Relaxed structures from a DFT study of the Si vacancy on Hf/Si-terminated FeB-type HfSi(110)

They can include metastable forms and reference structures, such as a clean host or a free molecule. Learned potentials proposed many of the starting structures, and made any amorphous part.

A slab (Hf48Si47), relaxed in r2SCAN with the first 40 atoms held:
95
Lattice="10.4524 -7.8349 0 10.4524 7.8349 0 0 0 24" pbc="T T F"
Hf 3.271 0.018 6.5
Hf 8.497 0.018 6.5
Hf 13.723 0.018 6.5
Hf 18.95 0.018 6.5
Si 11.18 -7.02 6.938
Si 5.954 0.815 6.938
Si 11.18 0.815 6.938
Si 16.406 0.815 6.938
Si 8.567 -2.585 7.222
Si 13.793 -2.585 7.222
Si 8.567 5.25 7.222
Si 13.793 5.25 7.222
Hf 5.884 -1.787 7.66
Hf 11.11 -1.787 7.66
Hf 16.336 -1.787 7.66
Hf 11.11 6.048 7.66
Hf 9.795 -4.807 8.153
Hf 4.569 3.028 8.153
Hf 9.795 3.028 8.153
Hf 15.021 3.028 8.153
Si 7.112 -4.01 8.591
Si 12.338 -4.01 8.591
Si 7.112 3.825 8.591
Si 12.338 3.825 8.591
Si 4.499 0.425 8.875
Si 9.725 0.425 8.875
Si 14.951 0.425 8.875
Si 20.178 0.425 8.875
Hf 1.955 1.223 9.313
Hf 7.182 1.223 9.313
Hf 12.408 1.223 9.313
Hf 17.634 1.223 9.313
Hf 3.271 -1.797 9.806
Hf 8.497 -1.797 9.806
Hf 13.723 -1.797 9.806
Hf 8.497 6.037 9.806
Si 5.954 -1 10.243
Si 11.18 -1 10.243
Si 16.406 -1 10.243
Si 11.18 6.835 10.243
Si 8.551 -4.393 10.529
Si 13.785 -4.385 10.541
Si 8.564 3.45 10.524
Si 13.784 3.44 10.531
Hf 5.871 -3.601 10.971
Hf 11.091 -3.596 10.961
Hf 11.103 4.236 10.97
Hf 5.877 4.252 10.976
Hf 9.792 -6.599 11.464
Hf 4.57 1.232 11.471
Hf 9.794 1.238 11.457
Hf 15.019 1.223 11.468
Si 12.358 -5.791 11.928
Si 7.138 2.038 11.896
Si 12.36 2.031 11.921
Si 17.58 2.027 11.921
Si 4.495 -1.369 12.143
Si 9.717 -1.362 12.137
Si 14.967 -1.372 12.147
Si 9.732 6.468 12.14
Hf 12.414 -0.561 12.614
Hf 17.641 -0.571 12.615
Hf 1.968 -0.548 12.623
Hf 7.184 -0.548 12.616
Hf 8.471 -3.583 13.127
Hf 13.688 -3.55 13.11
Hf 13.713 4.241 13.139
Hf 8.487 4.256 13.124
Si 5.908 -2.771 13.506
Si 11.109 -2.769 13.491
Si 11.141 5.063 13.501
Si 16.322 -2.791 13.569
Si 8.523 -6.136 14.002
Si 8.533 1.699 13.984
Si 13.765 1.667 14.005
Si 3.32 1.758 14.057
Hf 11.089 -5.329 14.238
Hf 5.884 2.472 14.164
Hf 11.095 2.491 14.236
Hf 16.314 2.484 14.238
Hf 4.581 -0.565 14.659
Hf 9.798 -0.569 14.659
Hf 15.007 -0.628 14.69
Hf 9.802 7.262 14.658
Si 17.525 0.243 15.305
Si 1.86 0.286 15.326
Si 7.082 0.301 15.325
Si 12.298 0.265 15.325
Si 4.677 -3.153 15.567
Si 9.885 -3.147 15.557
Hf 12.468 -2.3 15.624
Hf 17.751 -2.312 15.649
Si 9.907 4.686 15.573
Hf 7.26 -2.267 15.656
Hf 12.494 5.559 15.654

A slab (Hf48Si47), relaxed in r2SCAN with the first 40 atoms held:
95
Lattice="10.4524 -7.8349 0 10.4524 7.8349 0 0 0 24" pbc="T T F"
Hf 3.271 0.018 6.5
Hf 8.497 0.018 6.5
Hf 13.723 0.018 6.5
Hf 18.95 0.018 6.5
Si 11.18 -7.02 6.938
Si 5.954 0.815 6.938
Si 11.18 0.815 6.938
Si 16.406 0.815 6.938
Si 8.567 -2.585 7.222
Si 13.793 -2.585 7.222
Si 8.567 5.25 7.222
Si 13.793 5.25 7.222
Hf 5.884 -1.787 7.66
Hf 11.11 -1.787 7.66
Hf 16.336 -1.787 7.66
Hf 11.11 6.048 7.66
Hf 9.795 -4.807 8.153
Hf 4.569 3.028 8.153
Hf 9.795 3.028 8.153
Hf 15.021 3.028 8.153
Si 7.112 -4.01 8.591
Si 12.338 -4.01 8.591
Si 7.112 3.825 8.591
Si 12.338 3.825 8.591
Si 4.499 0.425 8.875
Si 9.725 0.425 8.875
Si 14.951 0.425 8.875
Si 20.178 0.425 8.875
Hf 1.955 1.223 9.313
Hf 7.182 1.223 9.313
Hf 12.408 1.223 9.313
Hf 17.634 1.223 9.313
Hf 3.271 -1.797 9.806
Hf 8.497 -1.797 9.806
Hf 13.723 -1.797 9.806
Hf 8.497 6.037 9.806
Si 5.954 -1 10.243
Si 11.18 -1 10.243
Si 16.406 -1 10.243
Si 11.18 6.835 10.243
Si 8.554 -4.392 10.527
Si 13.785 -4.382 10.522
Si 8.559 3.444 10.53
Si 13.776 3.446 10.532
Hf 5.864 -3.593 10.964
Hf 11.1 -3.603 10.974
Hf 5.872 4.24 10.967
Hf 11.098 4.239 10.973
Hf 9.792 -6.594 11.467
Hf 9.795 1.23 11.461
Hf 15.014 1.239 11.458
Hf 4.581 1.256 11.454
Si 12.384 -5.803 11.918
Si 7.139 2.042 11.921
Si 12.353 2.037 11.923
Si 17.58 2.043 11.92
Si 4.494 -1.354 12.129
Si 9.734 -1.369 12.144
Si 14.948 -1.363 12.14
Si 9.711 6.465 12.115
Hf 12.416 -0.558 12.617
Hf 7.193 -0.547 12.615
Hf 17.633 -0.545 12.614
Hf 1.94 -0.531 12.71
Hf 8.495 -3.589 13.131
Hf 13.72 -3.589 13.13
Hf 8.485 4.257 13.132
Hf 13.695 4.273 13.142
Si 5.919 -2.766 13.489
Si 11.147 -2.792 13.51
Si 16.359 -2.77 13.5
Si 11.114 5.076 13.501
Si 8.527 -6.125 14.023
Si 3.296 1.658 13.966
Si 8.556 1.709 14.002
Si 13.758 1.707 13.993
Hf 11.102 -5.366 14.2
Hf 5.862 2.495 14.234
Hf 11.109 2.52 14.247
Hf 16.31 2.516 14.234
Hf 4.68 -0.55 14.623
Hf 9.707 7.23 14.61
Hf 9.821 -0.585 14.665
Hf 15.031 -0.566 14.654
Si 7.143 0.281 15.325
Si 12.318 0.284 15.317
Si 17.515 0.296 15.324
Si 4.659 -3.119 15.537
Hf 12.489 5.833 15.542
Si 9.918 -3.186 15.562
Si 15.129 -3.148 15.562
Hf 7.276 -2.295 15.646
Hf 17.72 -2.264 15.645
Si 9.962 4.705 15.585
Hf 12.498 -2.274 15.661

A slab (Hf48Si47), relaxed in r2SCAN with the first 40 atoms held:
95
Lattice="10.4524 -7.8349 0 10.4524 7.8349 0 0 0 24" pbc="T T F"
Hf 3.271 0.018 6.5
Hf 8.497 0.018 6.5
Hf 13.723 0.018 6.5
Hf 18.95 0.018 6.5
Si 11.18 -7.02 6.938
Si 5.954 0.815 6.938
Si 11.18 0.815 6.938
Si 16.406 0.815 6.938
Si 8.567 -2.585 7.222
Si 13.793 -2.585 7.222
Si 8.567 5.25 7.222
Si 13.793 5.25 7.222
Hf 5.884 -1.787 7.66
Hf 11.11 -1.787 7.66
Hf 16.336 -1.787 7.66
Hf 11.11 6.048 7.66
Hf 9.795 -4.807 8.153
Hf 4.569 3.028 8.153
Hf 9.795 3.028 8.153
Hf 15.021 3.028 8.153
Si 7.112 -4.01 8.591
Si 12.338 -4.01 8.591
Si 7.112 3.825 8.591
Si 12.338 3.825 8.591
Si 4.499 0.425 8.875
Si 9.725 0.425 8.875
Si 14.951 0.425 8.875
Si 20.178 0.425 8.875
Hf 1.955 1.223 9.313
Hf 7.182 1.223 9.313
Hf 12.408 1.223 9.313
Hf 17.634 1.223 9.313
Hf 3.271 -1.797 9.806
Hf 8.497 -1.797 9.806
Hf 13.723 -1.797 9.806
Hf 8.497 6.037 9.806
Si 5.954 -1 10.243
Si 11.18 -1 10.243
Si 16.406 -1 10.243
Si 11.18 6.835 10.243
Si 8.551 -4.398 10.523
Si 13.782 -4.388 10.528
Si 13.779 3.442 10.545
Si 8.566 3.453 10.537
Hf 5.865 -3.611 10.964
Hf 11.089 -3.6 10.952
Hf 5.883 4.247 10.987
Hf 11.115 4.253 11.035
Hf 9.782 -6.607 11.46
Hf 4.591 1.245 11.46
Hf 9.804 1.246 11.463
Hf 15.013 1.226 11.467
Si 12.345 -5.792 11.922
Si 17.586 2.03 11.917
Si 7.144 2.059 11.937
Si 12.362 2.04 11.95
Si 4.519 -1.374 12.128
Si 9.748 -1.361 12.134
Si 9.759 6.449 12.135
Si 14.966 -1.388 12.151
Hf 1.972 -0.55 12.534
Hf 7.228 -0.551 12.6
Hf 12.427 -0.567 12.614
Hf 17.64 -0.571 12.604
Hf 8.519 -3.579 13.098
Hf 13.719 -3.604 13.098
Hf 8.519 4.281 13.137
Hf 13.748 4.272 13.167
Si 5.975 -2.786 13.476
Si 11.139 -2.805 13.494
Si 16.339 -2.797 13.589
Si 11.262 5.186 13.729
Si 3.274 1.465 13.899
Si 8.522 -6.082 14.022
Si 8.562 1.725 13.996
Si 13.754 1.69 14.028
Hf 5.803 2.443 14.244
Hf 16.298 2.504 14.225
Hf 11.171 -5.406 14.325
Hf 11.106 2.536 14.288
Hf 4.768 -0.6 14.635
Hf 9.839 -0.574 14.648
Hf 20.133 -0.529 14.626
Hf 15.015 -0.59 14.665
Si 12.335 0.221 15.319
Si 7.197 0.302 15.326
Si 17.499 0.295 15.295
Hf 1.95 -0.545 15.449
Si 9.908 -3.17 15.544
Si 4.764 -3.129 15.517
Si 13.755 -4.813 15.625
Hf 7.328 -2.295 15.63
Si 9.898 4.744 15.611
Hf 12.482 -2.428 15.674
Hf 17.759 -2.247 15.655

A slab (Hf48Si47), relaxed in r2SCAN with the first 40 atoms held:
95
Lattice="10.4524 -7.8349 0 10.4524 7.8349 0 0 0 24" pbc="T T F"
Hf 3.271 0.018 6.5
Hf 8.497 0.018 6.5
Hf 13.723 0.018 6.5
Hf 18.95 0.018 6.5
Si 11.18 -7.02 6.938
Si 5.954 0.815 6.938
Si 11.18 0.815 6.938
Si 16.406 0.815 6.938
Si 8.567 -2.585 7.222
Si 13.793 -2.585 7.222
Si 8.567 5.25 7.222
Si 13.793 5.25 7.222
Hf 5.884 -1.787 7.66
Hf 11.11 -1.787 7.66
Hf 16.336 -1.787 7.66
Hf 11.11 6.048 7.66
Hf 9.795 -4.807 8.153
Hf 4.569 3.028 8.153
Hf 9.795 3.028 8.153
Hf 15.021 3.028 8.153
Si 7.112 -4.01 8.591
Si 12.338 -4.01 8.591
Si 7.112 3.825 8.591
Si 12.338 3.825 8.591
Si 4.499 0.425 8.875
Si 9.725 0.425 8.875
Si 14.951 0.425 8.875
Si 20.178 0.425 8.875
Hf 1.955 1.223 9.313
Hf 7.182 1.223 9.313
Hf 12.408 1.223 9.313
Hf 17.634 1.223 9.313
Hf 3.271 -1.797 9.806
Hf 8.497 -1.797 9.806
Hf 13.723 -1.797 9.806
Hf 8.497 6.037 9.806
Si 5.954 -1 10.243
Si 11.18 -1 10.243
Si 16.406 -1 10.243
Si 11.18 6.835 10.243
Si 8.558 -4.395 10.53
Si 13.784 -4.384 10.532
Si 8.552 3.446 10.532
Si 13.79 3.45 10.493
Hf 5.871 -3.591 10.962
Hf 11.101 -3.595 10.98
Hf 5.865 4.245 10.97
Hf 11.098 4.251 11
Hf 9.773 1.229 11.444
Hf 9.79 -6.609 11.468
Hf 4.566 1.24 11.457
Hf 15.029 1.248 11.461
Si 12.386 2.035 11.848
Si 12.359 -5.798 11.906
Si 7.119 2.038 11.918
Si 17.585 2.041 11.934
Si 9.724 -1.369 12.143
Si 9.75 6.44 12.147
Si 4.48 -1.351 12.151
Si 14.945 -1.362 12.154
Hf 7.172 -0.564 12.615
Hf 17.653 -0.56 12.621
Hf 1.945 -0.52 12.62
Hf 12.402 -0.524 12.656
Hf 8.505 -3.594 13.133
Hf 13.749 4.241 13.072
Hf 8.504 4.259 13.131
Hf 13.71 -3.6 13.157
Si 5.921 -2.79 13.494
Si 11.149 -2.766 13.521
Si 16.368 -2.781 13.511
Si 11.276 5.103 13.704
Si 13.751 1.688 13.91
Si 8.535 -6.142 14.032
Si 3.253 1.606 13.979
Si 8.457 1.689 13.998
Hf 10.996 2.414 14.01
Hf 11.088 -5.335 14.19
Hf 5.81 2.472 14.227
Hf 16.287 2.499 14.25
Hf 4.649 -0.608 14.652
Hf 9.78 -0.576 14.665
Hf 15.03 -0.546 14.675
Hf 9.706 7.206 14.654
Si 7.077 0.266 15.325
Si 17.532 0.282 15.33
Si 12.275 0.423 15.413
Si 9.933 -3.169 15.577
Si 15.134 -3.123 15.576
Hf 7.28 -2.308 15.643
Hf 17.757 -2.282 15.646
Si 9.95 4.563 15.584
Si 4.718 -3.161 15.659
Hf 12.496 -2.197 15.664
Hf 12.825 3.479 15.793

A slab (Hf48Si47), relaxed in r2SCAN with the first 40 atoms held:
95
Lattice="10.4524 -7.8349 0 10.4524 7.8349 0 0 0 24" pbc="T T F"
Hf 3.271 0.018 6.5
Hf 8.497 0.018 6.5
Hf 13.723 0.018 6.5
Hf 18.95 0.018 6.5
Si 11.18 -7.02 6.938
Si 5.954 0.815 6.938
Si 11.18 0.815 6.938
Si 16.406 0.815 6.938
Si 8.567 -2.585 7.222
Si 13.793 -2.585 7.222
Si 8.567 5.25 7.222
Si 13.793 5.25 7.222
Hf 5.884 -1.787 7.66
Hf 11.11 -1.787 7.66
Hf 16.336 -1.787 7.66
Hf 11.11 6.048 7.66
Hf 9.795 -4.807 8.153
Hf 4.569 3.028 8.153
Hf 9.795 3.028 8.153
Hf 15.021 3.028 8.153
Si 7.112 -4.01 8.591
Si 12.338 -4.01 8.591
Si 7.112 3.825 8.591
Si 12.338 3.825 8.591
Si 4.499 0.425 8.875
Si 9.725 0.425 8.875
Si 14.951 0.425 8.875
Si 20.178 0.425 8.875
Hf 1.955 1.223 9.313
Hf 7.182 1.223 9.313
Hf 12.408 1.223 9.313
Hf 17.634 1.223 9.313
Hf 3.271 -1.797 9.806
Hf 8.497 -1.797 9.806
Hf 13.723 -1.797 9.806
Hf 8.497 6.037 9.806
Si 5.954 -1 10.243
Si 11.18 -1 10.243
Si 16.406 -1 10.243
Si 11.18 6.835 10.243
Si 8.553 -4.392 10.525
Si 13.787 3.434 10.525
Si 8.569 3.458 10.503
Si 13.778 -4.382 10.552
Hf 5.875 -3.603 10.983
Hf 11.084 -3.591 10.959
Hf 11.101 4.24 10.966
Hf 5.885 4.256 10.987
Hf 9.786 -6.602 11.467
Hf 4.551 1.227 11.455
Hf 15.019 1.215 11.469
Hf 9.804 1.25 11.458
Si 12.339 -5.79 11.934
Si 7.165 2.039 11.851
Si 12.371 2.036 11.923
Si 17.587 2.012 11.918
Si 4.493 -1.372 12.145
Si 9.704 -1.356 12.143
Si 14.969 -1.397 12.148
Si 9.731 6.472 12.152
Hf 1.951 -0.557 12.625
Hf 12.414 -0.559 12.616
Hf 17.612 -0.568 12.663
Hf 7.173 -0.52 12.654
Hf 8.466 -3.595 13.129
Hf 13.694 -3.545 13.145
Hf 13.761 4.213 13.133
Hf 8.499 4.27 13.1
Si 5.927 -2.756 13.521
Si 11.099 -2.779 13.489
Si 11.172 5.038 13.49
Si 16.333 -2.881 13.682
Si 8.529 1.707 13.931
Si 8.472 -6.206 13.966
Si 13.78 1.633 14.019
Hf 5.795 2.345 14.016
Si 3.235 1.738 14.07
Hf 11.029 -5.357 14.241
Hf 11.09 2.466 14.229
Hf 16.314 2.517 14.188
Hf 14.909 -0.729 14.674
Hf 4.55 -0.573 14.667
Hf 9.786 -0.55 14.666
Hf 9.779 7.166 14.679
Si 17.62 -1.606 15.228
Si 1.819 0.265 15.336
Si 12.289 0.266 15.337
Si 7.053 0.408 15.42
Si 9.85 -3.144 15.548
Si 4.731 -3.165 15.583
Hf 12.406 -2.293 15.641
Hf 12.556 5.533 15.63
Hf 7.264 -2.189 15.669
Si 10.101 4.598 15.674
Hf 7.721 3.626 15.827

A slab (Hf48Si47), relaxed in r2SCAN with the first 40 atoms held:
95
Lattice="10.4524 -7.8349 0 10.4524 7.8349 0 0 0 24" pbc="T T F"
Hf 3.271 0.018 6.5
Hf 8.497 0.018 6.5
Hf 13.723 0.018 6.5
Hf 18.95 0.018 6.5
Si 11.18 -7.02 6.938
Si 5.954 0.815 6.938
Si 11.18 0.815 6.938
Si 16.406 0.815 6.938
Si 8.567 -2.585 7.222
Si 13.793 -2.585 7.222
Si 8.567 5.25 7.222
Si 13.793 5.25 7.222
Hf 5.884 -1.787 7.66
Hf 11.11 -1.787 7.66
Hf 16.336 -1.787 7.66
Hf 11.11 6.048 7.66
Hf 9.795 -4.807 8.153
Hf 4.569 3.028 8.153
Hf 9.795 3.028 8.153
Hf 15.021 3.028 8.153
Si 7.112 -4.01 8.591
Si 12.338 -4.01 8.591
Si 7.112 3.825 8.591
Si 12.338 3.825 8.591
Si 4.499 0.425 8.875
Si 9.725 0.425 8.875
Si 14.951 0.425 8.875
Si 20.178 0.425 8.875
Hf 1.955 1.223 9.313
Hf 7.182 1.223 9.313
Hf 12.408 1.223 9.313
Hf 17.634 1.223 9.313
Hf 3.271 -1.797 9.806
Hf 8.497 -1.797 9.806
Hf 13.723 -1.797 9.806
Hf 8.497 6.037 9.806
Si 5.954 -1 10.243
Si 11.18 -1 10.243
Si 16.406 -1 10.243
Si 11.18 6.835 10.243
Si 8.545 -4.4 10.527
Si 13.78 -4.395 10.516
Si 8.562 3.442 10.524
Si 13.788 3.451 10.524
Hf 5.869 -3.597 10.966
Hf 11.086 -3.603 10.955
Hf 5.866 4.246 10.975
Hf 11.1 4.238 10.977
Hf 9.79 -6.605 11.462
Hf 4.561 1.248 11.486
Hf 9.807 1.237 11.461
Hf 15.03 1.243 11.454
Si 12.364 -5.8 11.935
Si 7.151 2.037 11.909
Si 12.38 2.037 11.911
Si 17.587 2.021 11.922
Si 9.722 -1.369 12.127
Si 14.955 -1.353 12.137
Si 4.497 -1.352 12.152
Si 9.729 6.471 12.15
Hf 1.968 -0.551 12.625
Hf 7.209 -0.554 12.626
Hf 17.635 -0.593 12.631
Hf 12.396 -0.53 12.64
Hf 13.661 -3.538 13.045
Hf 8.472 -3.583 13.101
Hf 8.507 4.245 13.13
Hf 13.726 4.247 13.133
Si 5.911 -2.77 13.506
Si 11.094 -2.782 13.504
Si 11.155 5.07 13.511
Si 16.256 -2.817 13.579
Si 13.737 1.64 13.945
Si 8.537 -6.139 13.992
Si 8.597 1.675 14.022
Si 3.371 1.841 14.134
Hf 5.959 2.47 14.2
Hf 11.125 2.525 14.189
Hf 16.305 2.479 14.235
Hf 11.103 -5.332 14.257
Hf 9.781 -0.643 14.651
Hf 15.066 -0.62 14.683
Hf 4.606 -0.532 14.671
Hf 9.824 7.267 14.672
Si 12.528 -1.806 15.166
Si 1.894 0.308 15.329
Si 7.132 0.278 15.336
Si 17.589 0.26 15.317
Si 9.864 -3.237 15.545
Si 4.681 -3.13 15.563
Hf 7.295 -2.287 15.638
Si 9.934 4.678 15.559
Hf 17.637 -2.38 15.668
Hf 12.516 5.578 15.657
Hf 14.697 -3.424 15.771

A slab (Hf48Si47), relaxed in r2SCAN with the first 40 atoms held:
95
Lattice="10.4524 -7.8349 0 10.4524 7.8349 0 0 0 24" pbc="T T F"
Hf 3.271 0.018 6.5
Hf 8.497 0.018 6.5
Hf 13.723 0.018 6.5
Hf 18.95 0.018 6.5
Si 11.18 -7.02 6.938
Si 5.954 0.815 6.938
Si 11.18 0.815 6.938
Si 16.406 0.815 6.938
Si 8.567 -2.585 7.222
Si 13.793 -2.585 7.222
Si 8.567 5.25 7.222
Si 13.793 5.25 7.222
Hf 5.884 -1.787 7.66
Hf 11.11 -1.787 7.66
Hf 16.336 -1.787 7.66
Hf 11.11 6.048 7.66
Hf 9.795 -4.807 8.153
Hf 4.569 3.028 8.153
Hf 9.795 3.028 8.153
Hf 15.021 3.028 8.153
Si 7.112 -4.01 8.591
Si 12.338 -4.01 8.591
Si 7.112 3.825 8.591
Si 12.338 3.825 8.591
Si 4.499 0.425 8.875
Si 9.725 0.425 8.875
Si 14.951 0.425 8.875
Si 20.178 0.425 8.875
Hf 1.955 1.223 9.313
Hf 7.182 1.223 9.313
Hf 12.408 1.223 9.313
Hf 17.634 1.223 9.313
Hf 3.271 -1.797 9.806
Hf 8.497 -1.797 9.806
Hf 13.723 -1.797 9.806
Hf 8.497 6.037 9.806
Si 5.954 -1 10.243
Si 11.18 -1 10.243
Si 16.406 -1 10.243
Si 11.18 6.835 10.243
Si 8.561 -4.392 10.529
Si 13.784 -4.386 10.526
Si 8.547 3.438 10.528
Si 13.795 3.457 10.523
Hf 5.878 -3.582 10.985
Hf 11.102 -3.597 10.976
Hf 5.865 4.236 10.971
Hf 11.101 4.246 10.99
Hf 9.773 1.226 11.448
Hf 9.795 -6.607 11.466
Hf 4.56 1.231 11.457
Hf 15.032 1.248 11.488
Si 12.364 -5.799 11.911
Si 7.108 2.022 11.916
Si 12.4 2.033 11.873
Si 17.596 2.034 11.921
Si 4.513 -1.375 12.14
Si 9.726 -1.377 12.142
Si 9.733 6.45 12.148
Si 14.943 -1.357 12.152
Hf 7.172 -0.578 12.608
Hf 17.657 -0.564 12.632
Hf 1.942 -0.533 12.625
Hf 12.412 -0.534 12.651
Hf 8.514 -3.607 13.139
Hf 13.711 -3.591 13.139
Hf 8.458 4.247 13.116
Hf 13.687 4.282 13.119
Si 11.155 -2.762 13.515
Si 16.347 -2.774 13.513
Si 5.872 -2.791 13.583
Si 11.142 5.006 13.604
Si 8.566 -6.188 14.027
Si 3.269 1.636 13.958
Si 8.435 1.67 13.985
Hf 10.97 2.38 14.01
Si 13.758 1.788 14.053
Hf 11.1 -5.311 14.191
Hf 5.814 2.475 14.235
Hf 16.342 2.473 14.195
Hf 4.615 -0.605 14.638
Hf 9.763 -0.586 14.663
Hf 15.022 -0.535 14.671
Hf 9.767 7.147 14.68
Si 2.104 -1.512 15.147
Si 7.067 0.226 15.324
Si 17.535 0.282 15.347
Si 12.266 0.404 15.392
Si 9.786 4.439 15.548
Si 9.949 -3.161 15.596
Si 15.108 -3.126 15.571
Hf 7.343 -2.343 15.644
Hf 17.721 -2.301 15.656
Hf 12.496 -2.19 15.662
Hf 12.507 3.781 15.862

A slab (Hf48Si47), relaxed in r2SCAN with the first 40 atoms held:
95
Lattice="10.4524 -7.8349 0 10.4524 7.8349 0 0 0 24" pbc="T T F"
Hf 3.271 0.018 6.5
Hf 8.497 0.018 6.5
Hf 13.723 0.018 6.5
Hf 18.95 0.018 6.5
Si 11.18 -7.02 6.938
Si 5.954 0.815 6.938
Si 11.18 0.815 6.938
Si 16.406 0.815 6.938
Si 8.567 -2.585 7.222
Si 13.793 -2.585 7.222
Si 8.567 5.25 7.222
Si 13.793 5.25 7.222
Hf 5.884 -1.787 7.66
Hf 11.11 -1.787 7.66
Hf 16.336 -1.787 7.66
Hf 11.11 6.048 7.66
Hf 9.795 -4.807 8.153
Hf 4.569 3.028 8.153
Hf 9.795 3.028 8.153
Hf 15.021 3.028 8.153
Si 7.112 -4.01 8.591
Si 12.338 -4.01 8.591
Si 7.112 3.825 8.591
Si 12.338 3.825 8.591
Si 4.499 0.425 8.875
Si 9.725 0.425 8.875
Si 14.951 0.425 8.875
Si 20.178 0.425 8.875
Hf 1.955 1.223 9.313
Hf 7.182 1.223 9.313
Hf 12.408 1.223 9.313
Hf 17.634 1.223 9.313
Hf 3.271 -1.797 9.806
Hf 8.497 -1.797 9.806
Hf 13.723 -1.797 9.806
Hf 8.497 6.037 9.806
Si 5.954 -1 10.243
Si 11.18 -1 10.243
Si 16.406 -1 10.243
Si 11.18 6.835 10.243
Si 8.55 -4.396 10.523
Si 13.785 -4.401 10.503
Si 8.565 3.442 10.524
Si 13.782 3.447 10.53
Hf 5.869 -3.601 10.969
Hf 11.091 -3.592 11.002
Hf 5.872 4.243 10.97
Hf 11.097 4.242 10.975
Hf 9.787 -6.597 11.46
Hf 4.564 1.246 11.483
Hf 9.806 1.224 11.461
Hf 15.02 1.235 11.458
Si 12.363 -5.798 11.931
Si 7.154 2.039 11.902
Si 12.364 2.044 11.914
Si 17.586 2.022 11.918
Si 9.761 -1.395 12.15
Si 14.954 -1.352 12.146
Si 9.731 6.478 12.146
Si 4.504 -1.35 12.151
Hf 7.218 -0.557 12.616
Hf 17.64 -0.585 12.625
Hf 1.97 -0.546 12.629
Hf 12.424 -0.536 12.589
Hf 13.708 -3.573 12.998
Hf 8.486 -3.589 13.099
Hf 8.504 4.263 13.117
Hf 13.72 4.262 13.135
Si 5.923 -2.768 13.501
Si 11.151 5.068 13.508
Si 16.283 -2.802 13.564
Si 11.237 -2.685 13.706
Si 8.533 -6.144 13.996
Si 8.576 1.705 13.993
Si 13.755 1.69 13.98
Si 3.363 1.84 14.127
Hf 11.095 -5.307 14.228
Hf 5.945 2.487 14.191
Hf 16.331 2.485 14.235
Hf 11.128 2.503 14.253
Hf 15.062 -0.586 14.704
Hf 4.603 -0.528 14.671
Hf 9.815 -0.545 14.652
Hf 9.831 7.274 14.667
Si 12.432 0.201 15.245
Si 17.585 0.24 15.313
Si 1.885 0.32 15.323
Si 7.137 0.287 15.323
Si 9.818 -3.18 15.514
Si 4.681 -3.13 15.556
Hf 7.281 -2.279 15.648
Si 9.922 4.697 15.553
Hf 14.737 -3.431 15.702
Hf 17.629 -2.406 15.68
Hf 12.511 5.583 15.653
